Relaxed surfaces of Ti5N6 (Cmmm)

Miller indices refer to the conventional cell with roughly a = 4.2 Å, b = 12.8 Å, c = 4.2 Å. A slab's termination, or an adsorbate's site, needn't be the most stable one. Unless it was free, the lattice is the bulk crystal's, which may come from another functional.

A (010) slab (12 N and 10 Ti atoms), relaxed in r2SCAN:
22
Lattice="4.1418 0 0 0 4.1667 0 0 0 25.5042" pbc="T T F"
N 0 0 7.274
N 2.071 2.083 7.521
Ti 0 2.083 7.645
Ti 2.071 0 7.654
N 2.071 0 9.565
N 0 2.083 9.55
Ti 2.071 2.083 9.587
Ti 2.071 0 11.538
Ti 0 2.083 11.566
N 2.071 2.083 11.665
N 0 0 11.793
N 0 2.083 13.711
N 2.071 0 13.839
Ti 0 0 13.938
Ti 2.071 2.083 13.966
Ti 2.071 0 15.917
N 2.071 2.083 15.939
N 0 0 15.954
Ti 0 0 17.859
Ti 2.071 2.083 17.851
N 2.071 0 17.984
N 0 2.083 18.231

A (001) slab (18 N and 15 Ti atoms), relaxed in r2SCAN with the first 11 atoms held:
33
Lattice="4.1667 0 0 -2.0834 6.3641 0 0 0 25.0545" pbc="T T F"
N 2.083 0 11.492
Ti 2.083 1.984 11.492
N 0 2.22 11.492
N 2.083 4.144 11.492
Ti 0 4.38 11.492
N 0 0 13.563
Ti 2.083 0 13.563
Ti 0 1.954 13.563
N 2.083 2.08 13.563
N 0 4.284 13.563
Ti 2.083 4.41 13.563
N 2.083 0 7.425
Ti 2.083 1.989 7.386
N 0 2.275 7.407
N 2.083 4.089 7.407
Ti 0 4.375 7.386
N 0 0 9.448
Ti 2.083 0 9.392
Ti 0 1.946 9.398
N 2.083 2.063 9.378
N 0 4.301 9.378
Ti 2.083 4.418 9.398
Ti 2.083 1.986 15.613
Ti 0 4.378 15.613
N 2.083 0 15.698
N 0 2.191 15.677
N 2.083 4.173 15.677
Ti 2.083 0 17.6
Ti 0 2.062 17.592
Ti 2.083 4.302 17.592
N 2.083 2.115 17.734
N 0 4.249 17.734
N 0 0 17.954
